Relaxed structures from a DFT study of these cases:
- a Ga vacancy near the interface of amorphous SiO2 on amorphous InGaZnO4
- a Ga vacancy with added H near the interface of amorphous SiO2 on amorphous InGaZnO4

They can include metastable forms and reference structures, such as a clean host or a free molecule. Learned potentials proposed many of the starting structures, and made any amorphous part.

A periodic cell (Ga19HIn20O150Si35Zn20, charge +3, net moment 1 μB), relaxed in r2SCAN:
245
Lattice="11 0 0 0 11 0 0 0 26.3236" pbc="T T T"
Si 9.333 10.11 0.103
O 7.634 9.993 0.194
O 4.639 10.289 0.345
O 6.723 1.91 0.389
O 9.785 0.556 0.542
Zn 8.856 2.162 0.59
O 4.654 3.774 0.582
Zn 0.489 5.774 0.57
O 1.578 7.458 0.554
Ga 6.293 0.179 0.741
O 2.078 2.538 0.73
O 1.947 10.402 0.813
In 5.47 5.811 0.937
O 9.597 5.978 1.062
O 10.027 9.029 1.139
O 6.77 7.44 1.17
Zn 3.039 3.919 1.899
Ga 0.88 8.81 1.853
In 8.742 7.562 1.99
In 1.784 1.046 2.161
O 9.177 3.148 2.231
O 1.094 4.787 2.263
Zn 4.5 9.534 2.443
O 6.091 10.938 2.533
O 4.367 5.473 2.701
O 2.535 8.528 2.856
Ga 10.733 3.688 2.966
O 3.429 0.008 3.248
O 6.105 2.962 3.233
O 10.844 7.559 3.155
O 0.653 10.39 3.164
O 3.215 2.623 3.351
Zn 7.918 2.485 3.468
O 0.625 2.183 3.635
Zn 3.611 7.081 3.611
Ga 5.606 4.609 3.825
O 8.16 8.597 3.771
In 4.975 1.324 3.87
Zn 0.791 6.017 3.875
Zn 7.331 10.34 3.932
O 7.097 5.719 3.979
O 5.051 8.386 3.99
Ga 2.197 9.931 4.158
O 8.551 0.847 4.314
O 10.304 4.641 4.583
Zn 6.673 7.506 4.632
In 10.637 0.615 4.736
O 2.431 6.208 4.917
In 9.944 8.235 4.925
Ga 2.396 2.285 4.978
O 6.02 0.045 5.32
O 1.806 0.579 5.44
O 4.871 4.758 5.516
In 8.385 5.096 5.521
O 2.738 9.057 5.687
O 4.187 2.053 5.764
O 7.311 3.27 5.765
Zn 4.921 9.353 5.802
O 10.82 9.82 5.849
O 1.836 3.599 6.233
Ga 3.16 4.976 6.203
O 0.239 6.977 6.189
O 8.601 7.138 6.18
Zn 10.834 3.7 6.327
In 7.861 1.247 6.384
O 10.078 1.901 6.361
Ga 1.97 7.548 6.441
O 6.092 7.903 6.602
Ga 5.678 3.593 6.78
O 8.243 10.274 7.053
Ga 4.53 0.94 7.201
In 2.013 10.479 7.275
O 9.403 4.819 7.441
O 3.204 6.443 7.372
Ga 7.619 8.565 7.486
O 4.324 10.16 7.559
O 6.022 1.874 7.693
Ga 10.144 6.625 7.661
Zn 10.057 9.876 7.669
O 3.955 3.932 7.826
Zn 5.271 6.66 7.88
O 6.49 4.916 7.981
O 2.923 1.226 8.228
O 1.639 8.56 8.161
Zn 10.375 1.663 8.313
Ga 2.417 2.99 8.36
O 0.358 0.014 8.505
O 8.413 2.104 8.495
O 9.329 8.127 8.454
O 0.607 3.175 8.761
Ga 8.05 4.05 8.76
O 0.455 6.045 8.915
O 6.914 8.925 9.214
In 2.394 6.906 9.351
Ga 6.836 1.53 9.451
O 4.492 7.592 9.459
Zn 4.885 4.061 9.644
In 4.932 9.615 9.653
Ga 10.909 4.538 9.839
Zn 1.012 9.511 9.931
O 5.458 0.566 10.142
O 6.64 3.292 10.106
O 3.169 3.007 10.197
O 9.123 4.378 10.243
O 3.736 5.496 10.472
In 8.538 8.822 10.466
O 2.873 10.055 10.544
In 3.027 1.051 10.686
O 10.282 9.908 10.71
H 9.012 6.228 11.131
O 1.632 7.883 11.113
O 8.563 1.21 11.22
O 6.615 6.519 11.236
Ga 4.717 6.87 11.309
O 0.79 4.864 11.433
O 9.345 7.089 11.447
Ga 10.331 0.539 11.558
Zn 2.701 4.278 11.555
O 1.015 1.278 11.685
O 6.628 5.336 11.931
O 4.762 8.664 11.892
In 7.732 2.999 11.976
O 7.594 9.307 12.334
In 0.317 6.856 12.359
O 7.774 5.128 12.553
O 5.708 2.748 12.747
In 2.776 8.999 12.682
O 3.558 1.02 12.761
Zn 7.947 0.215 12.983
O 4.442 6.131 13.048
O 6.018 0.098 13.333
Zn 0.556 4.075 13.253
Zn 8.51 7.839 13.319
Ga 5.853 9.191 13.338
O 9.9 10.938 13.312
Si 5.026 1.39 13.422
O 2.516 4.419 13.488
O 10.363 8.31 13.581
O 10.33 5.503 13.674
O 2.071 7.11 13.673
In 1.648 1.245 13.805
O 1.303 10.114 13.759
O 8.223 2.124 13.862
O 10.851 2.489 13.904
Si 3.118 5.906 13.935
Si 10.729 9.777 14.111
O 6.782 7.833 14.299
O 4.172 9.293 14.397
Si 9.491 2.47 14.83
In 5.278 3.816 14.753
O 4.724 1.908 14.917
O 6.541 5.246 15.074
Si 9.797 5.431 15.206
O 9.211 3.947 15.444
O 8.688 6.599 15.415
O 3.607 5.66 15.486
Si 7.041 6.698 15.463
O 1.996 1.905 15.674
O 10.284 9.907 15.654
O 9.729 1.441 16.041
Si 4.108 9.689 16
O 0.08 5.636 16.144
O 5.44 10.536 16.293
O 2.786 10.523 16.382
O 7.897 10.729 16.612
Si 9.493 10.946 16.624
Si 2.435 1.026 16.944
O 4.553 3.828 16.912
O 6.554 7.216 16.898
O 4.192 8.391 16.953
Si 3.6 5.173 17.057
Si 6.51 0.196 17.29
O 6.298 1.819 17.337
O 2.118 4.869 17.578
Si 0.59 5.454 17.656
O 3.712 1.552 17.814
Si 5.245 7.507 17.809
Si 4.957 2.547 17.896
O 1.26 1.005 18.04
O 4.417 6.131 18.048
O 10.02 10.72 18.119
O 0.59 6.935 18.291
O 10.628 4.47 18.49
O 6.362 10.686 18.818
Si 10.995 0.695 18.971
O 5.781 8.16 19.188
O 10.106 2.013 19.271
O 5.258 3.158 19.349
O 2.57 8.013 19.646
Si 10.371 3.512 19.776
Si 1.093 7.352 19.759
Si 5.805 9.635 19.911
O 0.47 0.022 20.347
O 4.259 9.911 20.309
O 3.124 4.168 20.445
O 0.11 8.419 20.466
O 0.691 3.461 20.701
Si 4.692 3.901 20.665
O 9.127 4.053 20.679
O 1.186 6.014 20.651
O 5.365 5.36 20.892
Si 3.295 8.759 20.897
Si 1.738 4.587 21.141
Si 0.607 9.733 21.295
O 6.616 9.73 21.3
O 4.078 7.621 21.755
O 2.141 9.477 21.769
O 4.937 2.995 21.976
Si 5.056 6.387 22.107
Si 8.816 3.945 22.263
O 7.513 3.037 22.53
O 6.487 6.99 22.514
O 10.752 9.943 22.628
O 1.913 4.697 22.737
Si 6.671 10.361 22.815
O 6.008 0.836 22.868
O 8.926 8.064 22.854
Si 6.076 2.433 22.976
O 10.146 3.398 23.003
O 8.569 5.41 22.972
O 8.251 10.606 23.113
Si 7.912 6.877 23.221
O 4.394 5.516 23.337
Si 9.413 9.531 23.385
Si 2.948 5.022 23.918
O 6.004 9.427 23.947
O 5.742 2.901 24.502
Si 10.572 3.417 24.565
O 0.731 2.313 24.799
O 2.983 3.65 24.804
O 2.429 6.298 24.79
O 7.679 6.914 24.845
O 9.717 9.52 24.972
O 2.859 9.061 25.132
O 2.99 0.893 25.213
O 10.926 4.902 25.181
O 9.139 3.164 25.333
Si 2.224 2.346 25.432
In 8.749 5.262 25.676
In 6.304 8.4 25.653
Si 2.795 7.545 25.756
Si 3.093 10.443 25.971
Si 5.943 3.224 26.068
O 6.894 4.547 26.305
O 4.357 7.301 26.259

A periodic cell (Ga19HIn20O150Si35Zn20, charge +3, net moment 1 μB), relaxed in r2SCAN:
245
Lattice="11 0 0 0 11 0 0 0 26.3236" pbc="T T T"
O 6.903 4.551 0.001
Si 9.343 10.115 0.094
O 7.643 9.995 0.176
O 4.641 10.289 0.341
O 6.712 1.913 0.359
O 9.783 0.561 0.547
Zn 8.851 2.168 0.596
O 4.648 3.789 0.562
Zn 0.491 5.767 0.575
O 1.575 7.455 0.556
Ga 6.299 0.182 0.724
O 2.081 2.536 0.72
O 1.95 10.4 0.811
In 5.476 5.817 0.944
O 9.599 5.977 1.065
O 10.031 9.03 1.133
O 6.771 7.45 1.181
Zn 3.046 3.913 1.889
Ga 0.883 8.807 1.851
In 8.75 7.564 1.992
In 1.793 1.044 2.156
O 9.179 3.136 2.247
O 1.095 4.778 2.269
Zn 4.517 9.523 2.433
O 6.106 10.929 2.518
O 4.372 5.463 2.704
O 2.542 8.516 2.85
Ga 10.735 3.68 2.977
O 6.11 2.948 3.22
O 10.851 7.557 3.165
O 0.665 10.384 3.161
O 3.442 10.996 3.236
O 3.221 2.614 3.341
Zn 7.926 2.489 3.505
O 0.638 2.178 3.647
Zn 3.616 7.072 3.608
Ga 5.611 4.591 3.821
O 8.173 8.579 3.783
In 4.985 1.309 3.861
Zn 0.795 6.009 3.878
Zn 7.344 10.325 3.914
O 7.099 5.699 3.998
O 5.061 8.373 3.983
Ga 2.213 9.917 4.149
O 8.569 0.825 4.307
O 10.304 4.632 4.596
Zn 6.678 7.491 4.627
In 10.651 0.592 4.736
O 2.442 6.192 4.921
In 9.954 8.218 4.945
Ga 2.4 2.274 4.967
O 6.03 0.024 5.305
O 1.824 0.564 5.432
O 4.873 4.72 5.514
In 8.374 5.079 5.556
O 7.331 3.227 5.74
O 2.756 9.039 5.676
O 4.186 2.034 5.755
Zn 4.937 9.334 5.8
O 10.863 9.796 5.86
Ga 3.173 4.959 6.205
O 0.259 6.951 6.209
O 8.618 7.114 6.197
O 1.853 3.577 6.255
Zn 10.84 3.676 6.318
In 7.869 1.197 6.368
O 10.107 1.874 6.365
Ga 1.992 7.533 6.438
O 6.102 7.88 6.604
Ga 5.692 3.561 6.773
O 8.274 10.214 6.991
Ga 4.517 0.915 7.19
In 2.01 10.46 7.256
O 3.228 6.421 7.377
O 9.431 4.785 7.465
Ga 7.641 8.53 7.485
O 4.329 10.134 7.558
O 6.022 1.832 7.66
Ga 10.173 6.594 7.683
Zn 10.065 9.85 7.677
O 3.98 3.91 7.855
O 6.564 4.907 7.893
Zn 5.312 6.613 7.879
O 2.923 1.21 8.23
O 1.679 8.54 8.155
Zn 10.387 1.645 8.321
Ga 2.408 2.975 8.341
O 8.406 2.016 8.453
O 9.357 8.095 8.462
O 0.37 10.987 8.514
Ga 8.06 3.977 8.724
O 0.61 3.159 8.783
O 0.465 6.02 8.965
O 6.961 8.941 9.208
In 2.439 6.891 9.346
Ga 6.823 1.466 9.406
O 4.555 7.527 9.495
In 4.963 9.567 9.639
Zn 4.844 3.979 9.7
Ga 10.881 4.512 9.87
Zn 1.045 9.519 9.912
O 6.623 3.244 10.01
O 5.438 0.534 10.123
O 3.116 3.008 10.213
O 9.131 4.13 10.246
O 3.743 5.47 10.549
In 8.57 8.685 10.493
O 2.926 10.049 10.576
In 3.061 1.044 10.694
O 10.316 9.84 10.735
O 1.679 7.913 11.055
O 8.586 1.153 11.195
Ga 4.741 6.802 11.389
O 0.708 4.903 11.497
O 7.002 5.458 11.466
O 6.67 6.753 11.501
Ga 10.338 0.475 11.563
Zn 2.622 4.268 11.573
O 9.279 7.083 11.623
O 1.007 1.268 11.701
In 7.806 2.989 11.841
O 4.752 8.565 11.985
In 0.253 6.995 12.213
O 7.535 9.384 12.312
O 5.743 2.769 12.586
O 7.632 5.062 12.587
In 2.785 9.029 12.686
O 3.566 1.088 12.773
Zn 7.928 0.245 12.959
H 9.343 5.496 13.129
O 4.505 5.86 13.136
Zn 0.512 4.106 13.277
Zn 8.534 7.972 13.272
O 9.898 10.914 13.334
O 5.993 0.153 13.369
Si 5.05 1.484 13.395
Ga 5.866 9.235 13.384
O 2.426 4.4 13.521
O 2.108 7.076 13.521
O 10.113 5.519 13.742
O 10.426 8.281 13.718
In 1.637 1.279 13.795
O 8.204 2.169 13.805
O 1.319 10.137 13.774
O 10.804 2.547 13.947
Si 3.078 5.864 13.951
Si 10.753 9.785 14.162
In 5.365 4.046 14.443
O 6.902 7.96 14.395
O 4.174 9.292 14.428
O 4.8 2.154 14.836
Si 9.425 2.475 14.836
O 6.554 5.382 15.205
Si 9.69 5.412 15.399
O 9.099 3.933 15.508
O 3.49 5.779 15.517
O 1.989 1.975 15.642
Si 7.07 6.83 15.579
O 8.709 6.635 15.698
O 10.309 9.947 15.7
O 9.653 1.448 16.042
Si 4.094 9.747 16.017
O 0.123 5.53 16.094
O 2.772 10.602 16.349
O 5.424 10.61 16.272
O 7.885 10.699 16.677
Si 9.473 10.957 16.657
O 4.607 3.909 16.842
Si 2.437 1.107 16.917
Si 3.619 5.193 17.04
O 6.521 7.377 16.974
O 4.145 8.494 17.027
Si 6.491 0.224 17.306
O 6.328 1.847 17.334
O 2.15 4.82 17.59
Si 0.641 5.421 17.638
O 3.728 1.639 17.751
Si 4.986 2.63 17.815
Si 5.186 7.581 17.866
O 1.265 1.087 18.02
O 4.387 6.184 18.044
O 10.037 10.759 18.142
O 0.641 6.926 18.221
O 10.63 4.486 18.472
O 6.286 10.709 18.828
Si 0.023 0.738 18.971
O 10.115 2.039 19.292
O 5.258 3.224 19.291
O 5.703 8.192 19.271
O 2.577 8.043 19.634
Si 1.101 7.375 19.704
Si 10.379 3.543 19.778
Si 5.755 9.682 19.954
O 0.53 0.046 20.326
O 3.137 4.215 20.445
O 0.097 8.446 20.379
O 4.218 9.959 20.39
Si 4.708 3.932 20.628
O 1.179 6.045 20.612
O 0.705 3.497 20.691
O 9.139 4.093 20.678
O 5.384 5.386 20.885
Si 3.271 8.764 20.921
Si 1.747 4.63 21.128
Si 0.584 9.736 21.257
O 6.601 9.78 21.322
O 4.053 7.618 21.767
O 2.088 9.432 21.792
O 4.961 3.006 21.927
Si 5.05 6.396 22.107
Si 8.819 3.963 22.26
O 7.526 3.039 22.512
O 6.472 7.013 22.532
O 10.692 9.966 22.56
O 1.903 4.747 22.725
Si 6.643 10.386 22.846
O 5.989 0.863 22.908
O 8.911 8.075 22.862
Si 6.077 2.462 22.96
O 10.147 3.415 23.002
O 8.555 5.42 22.98
Si 7.899 6.887 23.23
O 8.22 10.616 23.163
O 4.396 5.51 23.33
Si 9.396 9.546 23.382
Si 2.947 5.025 23.91
O 5.964 9.443 23.964
O 5.747 2.963 24.478
Si 10.569 3.418 24.566
O 0.721 2.306 24.797
O 2.973 3.638 24.775
O 2.441 6.288 24.806
O 7.673 6.922 24.856
O 9.751 9.538 24.961
O 2.858 9.055 25.133
O 2.986 0.888 25.205
O 10.927 4.9 25.185
O 9.136 3.166 25.333
Si 2.219 2.34 25.42
In 8.75 5.266 25.676
In 6.295 8.405 25.659
Si 2.796 7.542 25.764
Si 3.095 10.44 25.966
Si 5.942 3.24 26.053
O 4.357 7.308 26.276

A periodic cell (Ga19HIn20O150Si35Zn20, charge +3, net moment 1 μB), relaxed in r2SCAN:
245
Lattice="11 0 0 0 11 0 0 0 26.3236" pbc="T T T"
Si 9.388 10.071 0.118
O 7.689 9.955 0.187
O 4.724 10.23 0.283
O 6.772 1.874 0.386
O 9.834 0.515 0.578
Zn 8.914 2.126 0.588
O 4.706 3.737 0.589
Zn 0.52 5.726 0.577
O 1.612 7.414 0.568
Ga 6.347 0.139 0.731
O 2.157 2.46 0.746
O 2.046 10.341 0.823
In 5.509 5.782 0.941
O 9.62 5.95 1.034
O 6.747 7.453 1.189
O 10.073 8.984 1.156
Zn 3.107 3.847 1.907
In 8.741 7.527 1.937
Ga 0.943 8.725 1.884
In 1.885 0.953 2.172
O 9.254 3.101 2.241
O 1.167 4.705 2.24
Zn 4.6 9.427 2.501
O 6.143 10.843 2.519
O 4.4 5.41 2.705
O 2.67 8.455 2.859
Ga 10.847 3.565 2.951
O 6.162 2.867 3.206
O 10.959 7.483 3.154
O 0.75 10.293 3.171
O 3.519 10.925 3.295
Zn 7.978 2.376 3.429
O 3.319 2.572 3.403
O 0.729 2.07 3.625
Zn 3.701 7.008 3.675
O 8.23 8.525 3.74
Ga 5.654 4.522 3.787
Zn 0.888 5.927 3.848
In 5.06 1.242 3.897
O 7.153 5.607 3.889
Zn 7.435 10.271 3.896
O 5.176 8.271 4.087
Ga 2.275 9.831 4.178
O 8.648 0.771 4.286
O 10.475 4.506 4.579
In 10.719 0.52 4.747
Zn 6.838 7.381 4.707
In 9.974 8.115 4.904
Ga 2.499 2.21 5.016
O 2.478 6.155 4.966
In 8.528 4.882 5.331
O 6.139 10.966 5.285
O 1.894 0.512 5.468
O 4.954 4.7 5.506
O 7.36 3.144 5.697
O 2.791 8.949 5.713
O 4.306 1.976 5.848
Zn 5.009 9.381 5.761
O 10.91 9.691 5.814
O 8.595 6.875 5.991
Ga 3.266 4.957 6.235
O 0.203 6.87 6.22
O 10.165 1.834 6.349
O 1.959 3.539 6.275
In 7.94 1.177 6.382
Zn 10.941 3.631 6.411
Ga 1.9 7.497 6.473
Ga 5.686 3.402 6.695
O 6.183 7.916 6.727
O 8.384 10.212 6.928
In 2.104 10.406 7.289
Ga 4.583 0.907 7.391
O 9.425 4.685 7.433
H 6.97 5.54 7.421
O 3.128 6.4 7.452
Ga 10.025 6.524 7.637
Zn 10.154 9.718 7.646
O 4.348 10.105 7.579
O 6.14 1.783 7.719
Ga 7.531 8.781 7.666
O 4.079 3.893 7.838
Zn 4.83 7.296 7.848
O 6.703 4.74 7.899
O 1.58 8.515 8.158
O 2.932 1.213 8.283
Zn 10.46 1.576 8.305
Ga 2.461 3.002 8.308
O 9.16 8.036 8.401
O 8.5 1.923 8.499
O 0.425 10.933 8.466
O 0.636 3.177 8.691
Ga 8.202 3.815 8.761
O 0.34 6.035 8.953
O 6.905 9.41 9.299
In 2.254 6.916 9.464
Ga 6.938 1.416 9.614
O 4.275 7.785 9.57
Zn 4.87 3.998 9.71
Ga 10.931 4.481 9.878
In 4.861 9.727 9.927
O 6.657 3.275 10.007
Zn 0.926 9.59 9.984
O 5.309 0.712 10.139
O 3.087 3.089 10.183
O 9.216 4.028 10.304
O 3.774 5.541 10.502
O 6.524 6.811 10.579
In 8.436 8.822 10.574
O 10.122 10.048 10.586
In 2.842 1.149 10.712
O 2.782 10.136 10.695
O 7.382 5.798 10.926
O 1.456 7.981 11.118
O 8.304 1.247 11.196
O 0.795 4.946 11.441
Ga 4.779 6.82 11.425
Ga 10.151 0.62 11.52
O 0.832 1.388 11.639
Zn 2.696 4.344 11.594
O 9.147 7.216 11.605
In 7.675 3.207 11.936
O 4.707 8.618 11.996
O 7.087 5.316 12.131
In 0.092 6.941 12.305
O 7.449 9.445 12.412
O 5.618 2.874 12.647
In 2.674 9.032 12.715
O 3.421 1.238 12.76
Zn 7.788 0.351 13.015
O 4.453 6.014 13.127
O 9.775 0.018 13.275
O 5.847 0.226 13.329
Zn 0.49 4.177 13.257
Zn 8.433 7.933 13.333
Si 4.915 1.563 13.394
Ga 5.774 9.292 13.43
O 2.45 4.447 13.526
O 2.042 7.133 13.585
O 10.248 5.574 13.693
O 10.317 8.396 13.671
O 1.217 10.235 13.717
In 1.538 1.353 13.812
O 8.166 2.296 13.793
O 10.78 2.592 13.929
Si 3.046 5.936 13.955
Si 10.649 9.893 14.1
O 6.737 7.946 14.386
O 4.075 9.358 14.431
In 5.209 4.045 14.598
Si 9.402 2.597 14.829
O 4.675 2.133 14.877
O 6.622 5.315 14.996
Si 9.754 5.529 15.24
O 9.152 4.053 15.485
O 3.529 5.761 15.513
O 8.677 6.715 15.502
Si 7.029 6.766 15.493
O 1.92 1.966 15.688
O 10.272 10.075 15.65
O 9.571 1.553 16.035
Si 4.043 9.766 16.035
O 0.067 5.691 16.152
O 5.38 10.627 16.265
O 2.727 10.596 16.434
Si 9.426 0.052 16.626
O 7.844 10.746 16.614
O 4.577 3.936 16.888
O 6.475 7.186 16.934
Si 2.386 1.115 16.962
O 4.168 8.476 16.989
Si 3.559 5.215 17.07
Si 6.461 0.245 17.282
O 6.284 1.866 17.318
O 2.086 4.837 17.573
Si 0.58 5.473 17.66
O 3.686 1.664 17.781
Si 4.955 2.634 17.846
Si 5.183 7.547 17.84
O 1.231 1.11 18.081
O 4.305 6.205 18.085
O 9.973 10.824 18.113
O 0.645 6.948 18.308
O 10.593 4.518 18.501
O 6.305 10.721 18.806
Si 10.961 0.759 18.992
O 5.75 8.193 19.21
O 10.062 2.064 19.326
O 5.274 3.212 19.315
O 2.605 8.05 19.683
Si 10.355 3.568 19.796
Si 1.137 7.368 19.778
Si 5.802 9.67 19.924
O 0.445 0.036 20.34
O 4.275 9.953 20.386
O 3.135 4.142 20.452
O 0.132 8.426 20.468
Si 4.712 3.916 20.649
O 0.691 3.497 20.694
O 9.14 4.134 20.726
O 1.243 6.038 20.682
O 5.344 5.393 20.883
Si 3.309 8.791 20.948
Si 1.762 4.59 21.149
Si 0.605 9.751 21.291
O 6.664 9.753 21.286
O 4.089 7.649 21.81
O 2.135 9.511 21.79
O 4.996 3.009 21.955
Si 5.059 6.396 22.123
Si 8.849 3.95 22.305
O 7.559 3.022 22.548
O 6.511 6.96 22.522
O 10.742 9.954 22.618
O 1.936 4.66 22.749
Si 6.686 10.354 22.816
O 6.029 0.832 22.864
O 8.944 8.046 22.884
Si 6.11 2.429 22.97
O 10.188 3.384 23.014
O 8.589 5.389 23.081
O 8.256 10.585 23.168
O 4.41 5.503 23.345
Si 7.918 6.873 23.263
Si 9.432 9.518 23.406
Si 2.972 4.984 23.927
O 5.997 9.405 23.921
O 5.778 2.889 24.501
Si 10.619 3.378 24.576
O 0.773 2.271 24.822
O 3.02 3.609 24.812
O 2.439 6.25 24.806
O 7.673 6.924 24.884
O 9.786 9.501 24.983
O 2.893 9.009 25.122
O 3.037 0.843 25.199
O 10.97 4.86 25.191
O 9.181 3.124 25.333
Si 2.275 2.295 25.439
In 8.782 5.234 25.636
In 6.274 8.407 25.655
Si 2.819 7.499 25.76
Si 3.161 10.391 25.953
Si 5.993 3.193 26.069
O 6.942 4.518 26.312
O 4.379 7.251 26.255

A periodic cell (Ga19HIn20O150Si35Zn20, charge +3, net moment 1 μB), relaxed in r2SCAN:
245
Lattice="11 0 0 0 11 0 0 0 26.3236" pbc="T T T"
Si 9.336 10.127 0.101
O 7.636 10 0.179
O 4.638 10.293 0.346
O 6.71 1.918 0.367
O 9.77 0.572 0.563
Zn 8.841 2.182 0.63
O 4.649 3.792 0.581
Zn 0.485 5.772 0.582
O 1.571 7.46 0.556
Ga 6.297 0.189 0.731
O 2.085 2.541 0.738
O 1.946 10.405 0.816
In 5.47 5.824 0.935
O 9.59 5.982 1.065
O 10.027 9.038 1.135
O 6.763 7.459 1.179
Ga 0.883 8.811 1.849
Zn 3.045 3.92 1.905
In 8.743 7.571 1.985
In 1.793 1.048 2.164
O 9.172 3.139 2.283
O 1.094 4.785 2.275
Zn 4.513 9.528 2.428
O 6.104 10.928 2.524
O 4.374 5.473 2.701
O 2.546 8.524 2.848
Ga 10.736 3.688 2.99
O 3.443 0.008 3.239
O 6.11 2.95 3.209
O 10.858 7.561 3.156
O 0.668 10.386 3.169
O 3.235 2.628 3.366
Zn 7.928 2.519 3.57
Zn 3.614 7.075 3.603
O 0.647 2.185 3.651
Ga 5.613 4.593 3.809
O 8.173 8.582 3.782
In 4.995 1.314 3.865
Zn 0.798 6.016 3.885
Zn 7.345 10.331 3.916
O 7.103 5.702 4.006
O 5.058 8.376 3.977
Ga 2.22 9.921 4.15
O 8.57 0.817 4.325
O 10.307 4.648 4.606
Zn 6.674 7.495 4.612
In 10.658 0.6 4.729
O 2.451 6.192 4.921
In 9.966 8.228 4.93
Ga 2.424 2.27 4.987
O 6.025 0.018 5.317
O 1.835 0.565 5.44
O 4.88 4.711 5.503
In 8.36 5.096 5.583
O 7.352 3.212 5.7
O 2.762 9.042 5.678
O 4.218 2.031 5.781
Zn 4.944 9.326 5.795
O 10.836 9.814 5.862
Ga 3.19 4.967 6.203
O 0.274 6.976 6.192
O 8.638 7.136 6.21
O 1.879 3.575 6.274
Zn 10.855 3.691 6.31
In 7.897 1.207 6.386
O 10.124 1.885 6.352
Ga 2.008 7.533 6.447
O 6.12 7.884 6.595
Ga 5.7 3.542 6.755
O 8.259 10.255 7.099
Ga 4.586 0.892 7.201
In 2.048 10.458 7.261
O 3.242 6.423 7.379
O 9.462 4.802 7.458
Ga 7.664 8.521 7.484
O 4.35 10.115 7.568
O 6.082 1.83 7.668
Ga 10.193 6.62 7.669
Zn 10.082 9.86 7.688
O 6.619 4.928 7.798
O 4.021 3.917 7.86
Zn 5.33 6.606 7.864
O 2.968 1.202 8.231
O 1.701 8.541 8.167
Zn 10.419 1.639 8.291
Ga 2.443 2.971 8.323
O 8.466 2.095 8.467
O 9.381 8.112 8.469
O 0.411 10.991 8.511
Ga 8.067 4.03 8.705
O 0.631 3.145 8.764
O 0.496 6.014 8.919
O 6.951 8.848 9.22
Ga 6.912 1.473 9.447
In 2.445 6.886 9.369
O 4.579 7.482 9.501
In 4.979 9.534 9.635
Zn 4.838 3.979 9.725
Ga 10.915 4.506 9.821
Zn 1.013 9.491 9.912
O 6.635 3.287 9.977
O 5.508 0.503 10.095
O 3.14 2.978 10.195
O 9.106 4.346 10.251
In 8.548 8.774 10.5
In 3.047 1.01 10.646
O 3.68 5.454 10.555
O 2.96 10.001 10.59
O 10.259 9.918 10.666
H 9.068 6.171 10.966
O 8.511 1.226 11.127
O 1.585 7.909 11.061
O 6.582 5.959 11.171
O 0.741 4.842 11.438
Ga 4.803 6.696 11.374
O 9.345 7.018 11.366
Ga 10.309 0.557 11.486
O 1.007 1.269 11.625
Zn 2.621 4.196 11.58
In 7.757 3.126 11.808
O 4.803 8.454 11.992
In 0.287 6.863 12.295
O 7.119 6.104 12.448
O 7.578 9.286 12.374
O 5.729 2.796 12.554
In 2.787 8.982 12.642
O 3.565 1.12 12.723
Zn 7.902 0.289 12.895
O 7.689 5.033 12.915
O 4.54 5.793 13.162
O 9.868 10.977 13.238
O 5.987 0.143 13.272
Si 5.054 1.493 13.342
Zn 0.49 4.11 13.278
Ga 5.828 9.227 13.392
O 2.436 4.363 13.515
O 2.169 7.057 13.499
O 10.387 8.361 13.52
Zn 8.519 8.04 13.578
In 1.655 1.292 13.748
O 8.21 2.222 13.718
O 10.348 5.588 13.701
O 1.305 10.154 13.71
O 10.83 2.495 13.886
Si 3.098 5.819 13.949
Si 10.729 9.845 14.047
O 4.132 9.339 14.388
In 5.37 4.022 14.497
O 6.771 7.994 14.501
O 4.842 2.111 14.81
Si 9.436 2.512 14.758
Si 9.786 5.472 15.218
O 9.164 3.992 15.381
O 6.432 5.396 15.383
O 8.694 6.67 15.429
O 3.454 5.761 15.525
O 2.029 1.902 15.621
Si 7.051 6.822 15.634
O 10.22 9.952 15.574
O 9.608 1.472 15.968
Si 4.094 9.729 16.001
O 0.062 5.621 16.172
O 5.4 10.635 16.231
O 2.755 10.523 16.412
O 7.856 10.715 16.639
Si 9.441 10.98 16.579
O 4.524 3.866 16.847
Si 2.438 1.056 16.921
O 4.255 8.44 16.953
Si 3.592 5.195 17.052
O 6.663 7.362 17.09
Si 6.464 0.23 17.282
O 6.305 1.853 17.337
O 2.12 4.881 17.629
Si 0.593 5.454 17.683
O 3.726 1.581 17.765
Si 4.952 2.611 17.829
Si 5.25 7.552 17.876
O 1.253 1.099 18.009
O 4.432 6.162 18.024
O 10.042 10.764 18.045
O 0.578 6.944 18.3
O 10.618 4.475 18.509
O 6.262 10.685 18.794
Si 0 0.724 18.932
O 10.091 2.017 19.283
O 5.231 3.22 19.297
O 5.678 8.183 19.3
O 2.546 8.035 19.676
Si 10.361 3.515 19.792
Si 1.072 7.361 19.772
Si 5.735 9.687 19.949
O 0.489 0.008 20.28
O 4.199 9.968 20.384
O 3.107 4.185 20.451
O 0.071 8.419 20.469
Si 4.682 3.934 20.633
O 0.679 3.462 20.719
O 9.119 4.062 20.695
O 1.162 6.021 20.662
O 5.337 5.401 20.879
Si 3.254 8.781 20.939
Si 1.724 4.595 21.15
Si 0.566 9.748 21.275
O 6.586 9.804 21.313
O 4.044 7.646 21.796
O 2.078 9.473 21.804
O 4.954 3.021 21.937
Si 5.034 6.41 22.11
Si 8.81 3.96 22.279
O 7.513 3.048 22.548
O 6.47 7.008 22.517
O 10.676 10.015 22.574
O 1.9 4.706 22.746
Si 6.625 10.395 22.843
O 5.966 0.869 22.912
O 8.903 8.093 22.867
Si 6.06 2.468 22.974
O 10.135 3.412 23.026
O 8.559 5.43 22.983
Si 7.894 6.897 23.225
O 8.198 10.628 23.17
O 4.387 5.52 23.335
Si 9.383 9.567 23.388
Si 2.943 5.026 23.92
O 5.948 9.442 23.955
O 5.722 2.958 24.492
Si 10.566 3.422 24.586
O 0.724 2.315 24.816
O 2.976 3.653 24.806
O 2.427 6.3 24.798
O 7.663 6.93 24.851
O 9.741 9.556 24.966
O 2.851 9.065 25.135
O 2.987 0.898 25.217
O 10.925 4.909 25.192
Si 2.222 2.35 25.437
O 9.139 3.172 25.363
In 8.744 5.276 25.671
In 6.288 8.415 25.655
Si 2.788 7.549 25.759
Si 3.091 10.446 25.971
Si 5.935 3.242 26.063
O 6.896 4.558 26.317
O 4.35 7.312 26.269
